Relaxed structures from a DFT study of interstitial Ge at the 30° Shockley partial in Ge (Fd-3m)

They can include metastable forms and reference structures, such as a clean host or a free molecule. Learned potentials proposed many of the starting structures, and made any amorphous part.

The defect in the dipole's cell (Ge577, charge -2), relaxed in r2SCAN:
577
Lattice="21.4749 -19.7064 0.976 20.3655 19.7064 -0.8394 0 0 16.0607" pbc="T T T"
Ge 12.508 6.934 -0.278
Ge 12.524 9.415 -0.321
Ge 28.771 10.256 -0.289
Ge 17.225 6.142 -0.156
Ge 24.185 6.145 -0.152
Ge 26.489 6.972 -0.213
Ge 26.47 9.42 -0.207
Ge 14.863 10.229 -0.185
Ge 17.277 3.685 -0.095
Ge 19.545 6.96 -0.134
Ge 19.528 9.419 -0.136
Ge 21.847 10.238 -0.141
Ge 14.902 12.697 -0.148
Ge 21.859 12.696 -0.101
Ge 17.239 13.517 -0.089
Ge 24.172 13.52 -0.138
Ge 24.214 15.976 -0.064
Ge 17.332 15.978 0.016
Ge 19.657 16.811 0.016
Ge 15.196 0.404 0.069
Ge 26.867 -2.853 0.239
Ge 12.932 -0.431 0.157
Ge 12.967 -2.9 0.286
Ge 29.342 -6.952 0.424
Ge 10.747 -6.301 0.457
Ge 10.74 -3.895 0.459
Ge 8.411 -7.02 0.582
Ge 31.729 -6.243 0.62
Ge 6.147 -2.892 0.706
Ge 32.033 -3.838 0.807
Ge 6.202 -0.408 0.88
Ge 3.947 0.431 0.981
Ge 41.296 -0.421 1.124
Ge 34.291 -2.96 1.188
Ge 39.006 0.414 1.189
Ge 4.229 2.889 1.197
Ge 6.597 3.688 1.274
Ge 34.302 -0.458 1.394
Ge 6.647 6.154 1.365
Ge 34.564 3.763 1.495
Ge 34.581 6.202 1.533
Ge 8.998 6.936 1.583
Ge 29.956 7.008 1.649
Ge 32.266 2.972 1.679
Ge 29.942 9.447 1.683
Ge 11.378 10.21 1.695
Ge 9.598 -0.651 1.796
Ge 11.436 2.807 1.755
Ge 13.754 3.666 1.839
Ge 27.709 3.7 1.806
Ge 13.714 6.129 1.757
Ge 27.664 6.155 1.774
Ge 16.042 6.953 1.84
Ge 16.038 9.415 1.834
Ge 25.312 10.236 1.811
Ge 25.315 12.684 1.847
Ge 30.141 -0.437 1.878
Ge 18.455 2.862 1.933
Ge 25.414 2.869 1.892
Ge 20.765 3.684 1.927
Ge 20.71 6.14 1.879
Ge 23.022 6.96 1.859
Ge 23.002 9.415 1.86
Ge 18.365 10.236 1.875
Ge 18.389 12.697 1.919
Ge 20.713 13.521 1.923
Ge 23.246 -0.415 2.027
Ge 25.545 0.412 1.968
Ge 20.781 15.979 2.014
Ge 23.094 16.814 1.975
Ge 16.281 -0.421 2.129
Ge 11.747 0.383 2.14
Ge 18.579 0.409 2.078
Ge 18.759 -16.819 2.194
Ge 21.081 -15.987 2.17
Ge 21.135 -13.528 2.243
Ge 21.058 -3.69 2.193
Ge 16.414 -2.876 2.216
Ge 23.366 -2.869 2.188
Ge 16.521 -12.69 2.303
Ge 23.462 -12.709 2.258
Ge 16.523 -10.241 2.327
Ge 23.481 -10.246 2.285
Ge 18.833 -9.421 2.285
Ge 25.811 -9.432 2.333
Ge 18.811 -6.967 2.271
Ge 25.803 -6.967 2.306
Ge 14.17 -6.167 2.343
Ge 21.122 -6.146 2.255
Ge 14.124 -3.713 2.289
Ge 28.129 -3.682 2.262
Ge 32.268 0.61 2.324
Ge 11.894 -9.462 2.449
Ge 28.135 -6.147 2.395
Ge 9.582 -3.008 2.434
Ge 30.48 -2.854 2.392
Ge 30.503 -10.285 2.517
Ge 11.88 -7.023 2.476
Ge 7.257 -6.213 2.61
Ge 32.898 -7.035 2.655
Ge 7.28 -3.775 2.659
Ge 7.575 0.377 2.803
Ge 35.246 -6.208 2.86
Ge 2.833 -0.421 2.985
Ge 35.463 -3.761 3.114
Ge 37.756 -2.903 3.064
Ge 0.549 0.419 3.051
Ge 37.914 -0.432 3.21
Ge 35.653 0.402 3.292
Ge 7.798 2.826 3.263
Ge 35.703 2.884 3.453
Ge 31.101 3.868 3.648
Ge 10.177 6.073 3.629
Ge 33.425 7.008 3.557
Ge 10.17 3.579 3.691
Ge 31.091 6.278 3.665
Ge 12.538 9.383 3.725
Ge 28.787 10.24 3.721
Ge 28.872 2.87 3.798
Ge 12.52 6.91 3.752
Ge 26.501 6.975 3.789
Ge 26.476 9.425 3.801
Ge 14.872 10.212 3.847
Ge 28.922 0.388 3.867
Ge 14.948 2.851 3.889
Ge 21.944 2.865 3.939
Ge 17.269 3.677 3.923
Ge 24.246 3.688 3.898
Ge 17.217 6.136 3.864
Ge 24.196 6.144 3.857
Ge 19.538 6.958 3.882
Ge 19.528 9.417 3.882
Ge 21.846 10.24 3.875
Ge 14.907 12.677 3.9
Ge 21.866 12.698 3.916
Ge 17.24 13.51 3.944
Ge 24.182 13.525 3.874
Ge 26.646 -0.416 4.017
Ge 22.084 0.411 4.032
Ge 24.236 15.981 3.952
Ge 19.787 -0.413 4.069
Ge 15.067 0.4 4.118
Ge 17.361 15.969 4.086
Ge 19.671 16.807 4.063
Ge 22.216 -16.815 4.171
Ge 17.635 -15.979 4.228
Ge 24.555 -15.987 4.19
Ge 17.583 -3.698 4.221
Ge 24.569 -3.693 4.206
Ge 19.881 -2.869 4.184
Ge 26.893 -2.864 4.226
Ge 12.761 -0.458 4.235
Ge 17.67 -13.523 4.291
Ge 24.618 -13.525 4.27
Ge 19.984 -12.702 4.261
Ge 26.958 -12.713 4.337
Ge 19.993 -10.244 4.289
Ge 15.363 -9.425 4.344
Ge 22.312 -9.425 4.289
Ge 15.343 -6.975 4.337
Ge 22.293 -6.966 4.271
Ge 17.647 -6.151 4.279
Ge 24.615 -6.151 4.294
Ge 12.969 -2.904 4.308
Ge 13.065 -10.267 4.424
Ge 26.988 -10.242 4.358
Ge 29.348 -6.946 4.434
Ge 29.33 -9.43 4.49
Ge 10.699 -6.172 4.481
Ge 10.682 -3.709 4.491
Ge 31.72 -3.6 4.491
Ge 8.408 -7.02 4.596
Ge 31.693 -6.099 4.565
Ge 6.193 -2.921 4.716
Ge 6.401 -0.455 4.827
Ge 4.098 0.411 4.948
Ge 32.315 0.623 4.89
Ge 34.119 -2.872 4.979
Ge 41.243 -0.423 5.194
Ge 4.252 2.88 5.202
Ge 34.46 -0.424 5.269
Ge 38.958 0.417 5.271
Ge 6.612 3.68 5.271
Ge 6.656 6.151 5.37
Ge 34.582 3.775 5.473
Ge 34.587 6.212 5.541
Ge 32.288 2.979 5.564
Ge 9.003 6.94 5.593
Ge 29.95 7.018 5.708
Ge 29.941 9.454 5.721
Ge 11.353 10.266 5.681
Ge 30.246 -0.37 5.834
Ge 11.403 2.79 5.787
Ge 27.699 3.707 5.799
Ge 13.706 6.108 5.79
Ge 27.656 6.162 5.785
Ge 25.308 10.24 5.818
Ge 18.459 2.862 5.943
Ge 25.408 2.872 5.908
Ge 13.738 3.641 5.866
Ge 20.766 3.685 5.936
Ge 20.712 6.14 5.889
Ge 16.038 6.939 5.864
Ge 23.023 6.96 5.865
Ge 16.038 9.403 5.863
Ge 23.002 9.414 5.872
Ge 18.366 10.228 5.896
Ge 18.393 12.689 5.942
Ge 25.31 12.685 5.865
Ge 20.718 13.517 5.941
Ge 25.51 0.416 6.021
Ge 20.797 15.975 6.044
Ge 23.112 16.812 5.993
Ge 16.316 -0.424 6.09
Ge 23.218 -0.415 6.067
Ge 18.602 0.409 6.054
Ge 18.755 -16.816 6.223
Ge 21.077 -15.983 6.196
Ge 21.055 -3.691 6.196
Ge 16.416 -2.879 6.22
Ge 23.362 -2.869 6.184
Ge 21.132 -13.524 6.263
Ge 16.527 -12.685 6.312
Ge 23.457 -12.7 6.277
Ge 16.524 -10.236 6.34
Ge 23.481 -10.239 6.301
Ge 18.834 -9.419 6.301
Ge 18.808 -6.965 6.289
Ge 25.807 -6.955 6.32
Ge 21.119 -6.146 6.271
Ge 14.129 -3.717 6.309
Ge 28.105 -3.654 6.286
Ge 11.574 0.358 6.264
Ge 11.894 -9.463 6.434
Ge 25.811 -9.422 6.352
Ge 11.886 -7.027 6.438
Ge 14.177 -6.169 6.35
Ge 28.14 -6.126 6.401
Ge 30.44 -2.793 6.375
Ge 30.498 -10.28 6.529
Ge 32.847 -6.953 6.623
Ge 7.251 -6.219 6.63
Ge 9.553 -2.996 6.585
Ge 7.262 -3.784 6.709
Ge 35.194 -6.162 6.857
Ge 2.905 -0.42 6.947
Ge 7.389 0.416 6.93
Ge 35.238 -3.691 7.018
Ge 37.603 -2.89 7.036
Ge 0.62 0.419 7.027
Ge 9.527 -0.645 7.261
Ge 37.748 -0.416 7.258
Ge 7.762 2.85 7.299
Ge 35.443 0.444 7.367
Ge 35.65 2.912 7.471
Ge 31.147 3.713 7.645
Ge 10.166 6.085 7.649
Ge 33.428 7.017 7.569
Ge 10.151 3.591 7.714
Ge 31.133 6.172 7.668
Ge 12.514 9.425 7.722
Ge 28.771 10.259 7.735
Ge 29.049 0.475 7.842
Ge 28.852 2.919 7.804
Ge 12.505 6.939 7.759
Ge 26.479 6.992 7.787
Ge 26.466 9.433 7.808
Ge 14.966 2.846 7.904
Ge 17.279 3.68 7.937
Ge 24.231 3.694 7.907
Ge 17.228 6.137 7.881
Ge 24.182 6.147 7.87
Ge 19.548 6.957 7.898
Ge 19.533 9.414 7.901
Ge 14.855 10.239 7.85
Ge 21.851 10.235 7.892
Ge 14.878 12.712 7.895
Ge 21.863 12.693 7.935
Ge 17.22 13.522 7.945
Ge 24.176 13.518 7.894
Ge 26.747 -0.398 8.001
Ge 22.022 0.41 8.047
Ge 21.931 2.865 7.951
Ge 24.226 15.974 7.977
Ge 19.73 -0.417 8.091
Ge 15.198 0.4 8.101
Ge 17.27 15.984 8.06
Ge 19.617 16.81 8.052
Ge 22.232 -16.815 8.182
Ge 17.609 -15.985 8.248
Ge 24.569 -15.987 8.197
Ge 17.575 -3.695 8.234
Ge 24.54 -3.683 8.208
Ge 19.872 -2.872 8.191
Ge 26.853 -2.852 8.233
Ge 12.933 -0.431 8.188
Ge 17.657 -13.526 8.308
Ge 24.623 -13.526 8.278
Ge 19.975 -12.704 8.279
Ge 26.963 -12.719 8.347
Ge 19.991 -10.246 8.303
Ge 22.31 -9.425 8.305
Ge 22.295 -6.965 8.284
Ge 17.636 -6.15 8.296
Ge 24.615 -6.144 8.307
Ge 12.97 -2.901 8.317
Ge 13.049 -10.244 8.439
Ge 26.987 -10.247 8.37
Ge 15.359 -9.428 8.36
Ge 15.332 -6.979 8.355
Ge 29.331 -6.94 8.445
Ge 31.67 -3.575 8.436
Ge 29.324 -9.426 8.504
Ge 10.75 -6.3 8.487
Ge 10.744 -3.894 8.491
Ge 8.413 -7.019 8.609
Ge 31.664 -6.074 8.575
Ge 6.157 -2.892 8.743
Ge 6.205 -0.408 8.914
Ge 34.024 -2.842 9.02
Ge 3.95 0.431 9.016
Ge 41.291 -0.424 9.158
Ge 39.004 0.414 9.225
Ge 4.229 2.889 9.23
Ge 6.596 3.69 9.306
Ge 34.269 -0.383 9.388
Ge 6.645 6.156 9.396
Ge 34.556 3.776 9.515
Ge 34.58 6.212 9.559
Ge 8.993 6.944 9.614
Ge 32.246 3.02 9.701
Ge 29.952 7.024 9.673
Ge 29.943 9.459 9.711
Ge 11.34 10.283 9.696
Ge 9.6 -0.652 9.829
Ge 11.434 2.81 9.789
Ge 27.667 3.778 9.788
Ge 13.714 6.131 9.788
Ge 27.643 6.211 9.779
Ge 25.316 10.233 9.84
Ge 30.066 -0.338 9.925
Ge 25.398 2.883 9.91
Ge 13.754 3.666 9.87
Ge 20.713 6.137 9.911
Ge 16.042 6.957 9.871
Ge 23.025 6.958 9.888
Ge 16.033 9.422 9.865
Ge 23.006 9.412 9.891
Ge 18.362 10.239 9.904
Ge 18.381 12.701 9.947
Ge 25.32 12.681 9.878
Ge 23.214 -0.41 10.04
Ge 25.503 0.423 9.974
Ge 18.457 2.859 9.965
Ge 20.767 3.681 9.957
Ge 20.707 13.521 9.952
Ge 20.764 15.98 10.039
Ge 23.084 16.811 10.002
Ge 18.582 0.406 10.107
Ge 18.757 -16.819 10.227
Ge 21.079 -15.987 10.203
Ge 21.038 -3.691 10.206
Ge 16.419 -2.878 10.247
Ge 23.336 -2.866 10.185
Ge 16.284 -0.423 10.16
Ge 11.749 0.384 10.17
Ge 21.133 -13.528 10.274
Ge 16.522 -12.685 10.332
Ge 23.459 -12.708 10.289
Ge 23.477 -10.246 10.315
Ge 18.834 -9.42 10.314
Ge 18.809 -6.967 10.3
Ge 25.794 -6.963 10.334
Ge 21.12 -6.146 10.283
Ge 14.128 -3.712 10.321
Ge 28.042 -3.666 10.275
Ge 30.338 -2.769 10.287
Ge 32.231 0.667 10.328
Ge 16.523 -10.237 10.356
Ge 25.804 -9.429 10.364
Ge 14.174 -6.165 10.374
Ge 28.119 -6.132 10.416
Ge 30.489 -10.276 10.545
Ge 11.897 -9.457 10.479
Ge 11.883 -7.019 10.507
Ge 9.589 -3.008 10.467
Ge 32.83 -6.934 10.64
Ge 7.261 -6.216 10.641
Ge 7.288 -3.778 10.693
Ge 7.577 0.378 10.835
Ge 35.177 -6.148 10.869
Ge 2.83 -0.423 11.016
Ge 35.161 -3.679 11.081
Ge 37.567 -2.897 11.055
Ge 0.544 0.416 11.082
Ge 37.883 -0.438 11.228
Ge 35.627 0.407 11.315
Ge 7.798 2.828 11.294
Ge 35.686 2.888 11.472
Ge 33.428 7.015 11.588
Ge 10.167 3.585 11.723
Ge 31.087 3.907 11.674
Ge 10.175 6.08 11.655
Ge 31.087 6.308 11.694
Ge 12.519 9.42 11.724
Ge 28.777 0.596 11.789
Ge 28.812 3.019 11.781
Ge 12.511 6.936 11.766
Ge 26.499 6.982 11.825
Ge 26.477 9.429 11.836
Ge 28.79 10.239 11.755
Ge 14.949 2.852 11.92
Ge 24.245 3.691 11.93
Ge 17.218 6.137 11.893
Ge 24.196 6.146 11.89
Ge 19.541 6.957 11.912
Ge 19.528 9.417 11.91
Ge 14.856 10.241 11.861
Ge 21.847 10.238 11.904
Ge 14.879 12.713 11.898
Ge 21.865 12.697 11.942
Ge 24.183 13.519 11.904
Ge 26.586 -0.389 12.023
Ge 21.945 2.865 11.971
Ge 17.271 3.677 11.954
Ge 17.22 13.523 11.959
Ge 24.234 15.977 11.976
Ge 19.786 -0.414 12.103
Ge 22.081 0.41 12.065
Ge 17.284 15.985 12.057
Ge 19.616 16.811 12.062
Ge 22.212 -16.819 12.201
Ge 24.55 -15.989 12.222
Ge 24.498 -3.687 12.211
Ge 19.889 -2.87 12.216
Ge 26.789 -2.85 12.218
Ge 15.072 0.4 12.15
Ge 17.624 -15.98 12.256
Ge 17.666 -13.524 12.32
Ge 24.614 -13.529 12.299
Ge 19.981 -12.703 12.291
Ge 19.99 -10.245 12.319
Ge 22.309 -9.427 12.32
Ge 22.288 -6.968 12.301
Ge 17.65 -6.15 12.311
Ge 24.607 -6.147 12.323
Ge 17.589 -3.697 12.254
Ge 31.587 -3.56 12.349
Ge 12.974 -2.903 12.341
Ge 12.765 -0.457 12.268
Ge 26.952 -12.717 12.368
Ge 26.979 -10.248 12.386
Ge 15.367 -9.421 12.375
Ge 15.345 -6.973 12.368
Ge 13.069 -10.262 12.456
Ge 29.315 -9.432 12.523
Ge 29.325 -6.949 12.453
Ge 10.702 -6.172 12.513
Ge 10.688 -3.709 12.525
Ge 8.41 -7.021 12.629
Ge 31.645 -6.064 12.604
Ge 6.191 -2.923 12.742
Ge 6.399 -0.457 12.856
Ge 32.256 0.639 12.872
Ge 4.097 0.41 12.977
Ge 33.958 -2.804 13.158
Ge 41.224 -0.424 13.216
Ge 4.251 2.879 13.23
Ge 34.409 -0.386 13.296
Ge 38.937 0.416 13.291
Ge 6.61 3.68 13.3
Ge 6.656 6.15 13.398
Ge 34.566 3.76 13.503
Ge 32.262 2.981 13.58
Ge 34.584 6.2 13.572
Ge 9.002 6.941 13.623
Ge 30.055 -0.222 13.652
Ge 29.952 7.019 13.75
Ge 11.354 10.271 13.699
Ge 11.402 2.792 13.816
Ge 13.702 6.12 13.805
Ge 27.653 6.175 13.831
Ge 29.943 9.455 13.759
Ge 25.405 2.878 13.945
Ge 13.735 3.65 13.89
Ge 27.692 3.727 13.85
Ge 20.714 6.139 13.923
Ge 16.034 6.949 13.885
Ge 23.026 6.959 13.901
Ge 16.032 9.414 13.873
Ge 23.002 9.413 13.904
Ge 18.362 10.234 13.917
Ge 25.311 10.231 13.859
Ge 25.31 12.679 13.899
Ge 30.073 -2.609 13.988
Ge 18.462 2.863 13.977
Ge 20.771 3.683 13.971
Ge 18.389 12.696 13.954
Ge 20.714 13.52 13.961
Ge 20.778 15.979 14.041
Ge 23.098 16.812 14.006
Ge 16.32 -0.423 14.125
Ge 23.215 -0.414 14.105
Ge 18.609 0.408 14.091
Ge 25.503 0.422 14.061
Ge 18.744 -16.818 14.248
Ge 21.069 -15.986 14.224
Ge 21.056 -3.69 14.239
Ge 23.363 -2.869 14.23
Ge 21.128 -13.527 14.293
Ge 16.523 -12.689 14.342
Ge 23.454 -12.704 14.307
Ge 23.477 -10.243 14.333
Ge 18.834 -9.421 14.333
Ge 18.809 -6.967 14.322
Ge 21.12 -6.147 14.304
Ge 14.134 -3.715 14.343
Ge 27.931 -3.679 14.267
Ge 16.423 -2.878 14.255
Ge 11.573 0.36 14.294
Ge 16.523 -10.239 14.372
Ge 25.807 -9.427 14.382
Ge 25.801 -6.961 14.352
Ge 14.178 -6.168 14.382
Ge 28.135 -6.14 14.431
Ge 11.896 -9.463 14.468
Ge 11.887 -7.027 14.471
Ge 30.499 -10.279 14.554
Ge 32.858 -6.951 14.636
Ge 9.55 -2.997 14.614
Ge 7.25 -6.221 14.662
Ge 7.258 -3.785 14.737
Ge 35.205 -6.155 14.885
Ge 2.899 -0.42 14.971
Ge 0.612 0.418 15.048
Ge 7.387 0.415 14.958
Ge 35.292 -3.689 15.08
Ge 37.636 -2.888 15.071
Ge 32.096 -2.145 15.183
Ge 9.526 -0.645 15.289
Ge 37.737 -0.414 15.283
Ge 7.762 2.849 15.325
Ge 35.417 0.423 15.412
Ge 35.638 2.894 15.508
Ge 33.429 7.007 15.602
Ge 10.15 3.59 15.745
Ge 31.153 3.689 15.685
Ge 10.168 6.082 15.674
Ge 31.137 6.154 15.706
Ge 28.86 2.89 15.844
Ge 29.071 0.441 15.852
Ge 14.963 2.852 15.929
Ge 26.76 -0.4 16.035
Ge 21.938 2.863 15.99
Ge 24.24 3.691 15.951
Ge 19.74 -0.416 16.131
Ge 22.037 0.407 16.095
Ge 22.229 -16.817 16.207
Ge 24.567 -15.99 16.224
Ge 19.882 -2.871 16.236
Ge 17.598 -15.994 16.277
Ge 17.653 -13.533 16.338
Ge 24.623 -13.529 16.307
Ge 19.972 -12.709 16.309
Ge 19.99 -10.249 16.336
Ge 22.31 -9.427 16.337
Ge 22.296 -6.966 16.318
Ge 17.637 -6.15 16.328
Ge 24.618 -6.146 16.343
Ge 17.581 -3.695 16.272
Ge 24.55 -3.684 16.265
Ge 26.964 -12.724 16.377
Ge 26.99 -10.252 16.4
Ge 15.359 -9.431 16.391
Ge 15.332 -6.98 16.387
Ge 13.049 -10.251 16.471
Ge 29.329 -9.436 16.534
